Relaxed surfaces of SnAl2S4 (P43212)

Miller indices refer to the conventional cell with roughly a = 7.4 Å, c = 11.8 Å. A slab's termination, or an adsorbate's site, needn't be the most stable one. Unless it was free, the lattice is the bulk crystal's, which may come from another functional.

A (214) slab (40 Al, 80 S and 20 Sn atoms), relaxed in r2SCAN+rVV10 with the first 52 atoms held:
140
Lattice="16.5848 0 0 6.6339 17.7387 0 0 0 25.0278" pbc="T T F"
S 18.307 13.65 10.698
S 14.986 4.755 10.87
Sn 16.754 15.933 10.87
S 14.428 14.109 11.138
Al 11.686 2.963 11.18
S 5.474 5.292 11.184
Al 14.85 11.909 11.248
Al 8.241 16.248 11.164
S 11.189 5.184 11.283
Al 5.026 7.493 11.265
S 8.713 14.024 11.257
Sn 13.099 7.822 11.543
S 18.179 5.783 11.588
S 21.5 14.485 11.634
S 9.985 1.699 11.931
S 13.248 10.53 12.092
S 9.28 10.909 12.201
Sn 11.102 12.992 12.195
Al 19.871 13.06 12.242
S 6.058 1.946 12.313
S 17.255 2.136 12.286
Al 9.864 8.713 12.32
Al 13.354 17.537 12.279
Al 16.615 4.32 12.357
Sn 8.8 4.375 12.42
S 20.477 10.905 12.393
S 13.287 2.289 12.65
S 16.55 11.314 12.593
S 11.673 16.131 12.899
Sn 3.486 0.675 13.071
S 8.353 7.235 13.072
S 7.794 16.59 13.34
Al 11.558 0.99 13.365
Al 5.052 5.444 13.382
S 15.425 7.773 13.385
Al 8.216 14.39 13.45
S 4.555 7.664 13.485
Al 14.977 9.974 13.467
S 18.664 16.505 13.459
Sn 6.465 10.303 13.745
S 11.545 8.264 13.79
S 14.866 16.966 13.836
S 3.351 4.18 14.133
S 6.615 13.011 14.294
S 19.231 13.39 14.403
Al 13.237 15.541 14.444
Sn 21.053 15.472 14.397
Al 16.671 2.279 14.481
S 16.009 4.427 14.514
S 10.621 4.617 14.488
Al 19.815 11.194 14.521
Al 9.981 6.801 14.559
S 17.878 9.8 7.071
S 14.836 0.98 7.15
S 12.969 13.92 7.453
Sn 9.739 3.02 7.632
S 10.114 5.549 7.573
Sn 12.103 16.309 7.688
S 6.349 6.205 7.814
S 17.067 5.961 7.967
Sn 8.459 7.536 8.002
S 20.95 14.825 7.993
Al 17.028 8.162 8.09
S 9.143 11.634 8.119
S 9.924 15.239 8.244
Al 10.815 13.226 8.302
S 16.345 15.365 8.418
Al 21.137 17.019 8.431
S 4.45 11.579 8.596
S 5.053 2.643 8.69
S 17.598 2.811 8.735
S 12.1 3.062 8.91
S 13.336 6.931 8.905
Al 14.825 13.853 8.897
Al 6.308 4.427 9.033
S 15.309 11.612 9.038
Al 11.813 5.427 9.084
Sn 6.225 13.288 9.123
Sn 2.597 4.823 9.184
Sn 14.848 2.181 9.374
Sn 17.809 10.811 9.454
S 8.19 3.364 9.744
Al 4.799 9.779 9.712
S 3.371 8.134 9.905
S 11.819 12.071 9.949
S 6.623 17.113 9.854
Al 9.988 10.72 9.97
Al 19.94 15.045 10.033
S 19.48 17.211 9.962
Al 6.513 1.737 10.108
Al 16.361 6.305 10.131
S 16.117 8.532 10.081
S 13.776 17.342 10.072
Al 1.256 1.221 10.181
S 10.455 8.487 10.17
S 3.153 0.073 10.577
S 6.621 8.979 10.653
Sn 17.829 6.944 14.45
S 13.4 13.324 14.582
S 15.055 0.762 14.965
S 6.597 4.995 15.148
S 18.319 9.625 15.129
S 9.639 13.956 15.275
Sn 16.285 12.444 15.473
S 10.938 1.185 15.591
Al 14.84 7.947 15.624
Al 3.705 8.66 15.595
S 9.106 10.179 15.613
Al 18.095 16.765 15.611
Al 7.051 17.52 15.627
Sn 13.548 2.983 15.717
Al 4.668 3.582 15.738
S 14.462 10.165 15.678
S 1.715 1.529 15.814
S 5.842 1.63 15.882
S 4.919 10.509 15.909
Al 11.958 13.792 16.214
S 13.314 6.463 16.274
Sn 11.369 9.38 16.34
Al 7.431 13.877 16.308
S 16.409 15.388 16.332
Al 9.578 4.793 16.422
Sn 14.741 17.66 16.377
S 12.489 15.96 16.557
S 9.465 6.939 16.75
Al 9.409 11.996 16.79
Al 15.169 5.453 16.918
S 3.519 6.938 16.871
S 16.603 7.164 16.853
S 6.69 15.84 16.939
Al 6.868 3.22 17.01
S 19.733 15.955 16.964
Al 18.216 14.386 17.199
Sn 5.913 6.511 17.386
S 11.477 12.169 17.626
S 17.865 12.343 17.632
S 15.069 3.48 17.748
S 8.872 3.296 17.836
S 5.028 4.099 17.973
S 7.672 12.552 17.991

A (001) slab (8 Al, 16 S and 4 Sn atoms), relaxed in r2SCAN+rVV10 with the first 10 atoms held:
28
Lattice="7.4169 0 0 0 7.4169 0 0 0 25.9322" pbc="T T F"
Sn 4.087 3.33 11.494
Al 0.091 3.72 11.484
Al 3.697 7.326 11.505
S 2.536 1.23 12.905
S 6.291 2.396 12.881
S 1.172 4.938 13.027
S 4.835 6.104 13.051
Al 3.617 0.011 14.448
Al 0.011 3.617 14.427
Sn 7.039 7.039 14.438
Sn 0.664 1.7 5.456
S 2.51 0.83 6.786
S 6.152 2.486 6.755
Al 6.479 2.688 8.878
Al 2.517 0.738 8.959
S 1.092 2.396 9.826
S 4.679 1.292 9.87
S 6.048 4.59 10.01
S 2.434 6.242 10.049
S 5.078 0.881 15.923
S 1.275 2.534 15.884
S 6.447 5.001 16.063
S 2.617 6.104 16.106
Al 1.192 4.446 16.973
Al 4.647 6.396 17.054
S 1.199 4.538 19.147
S 4.973 6.194 19.177
Sn 3.044 5.409 20.477
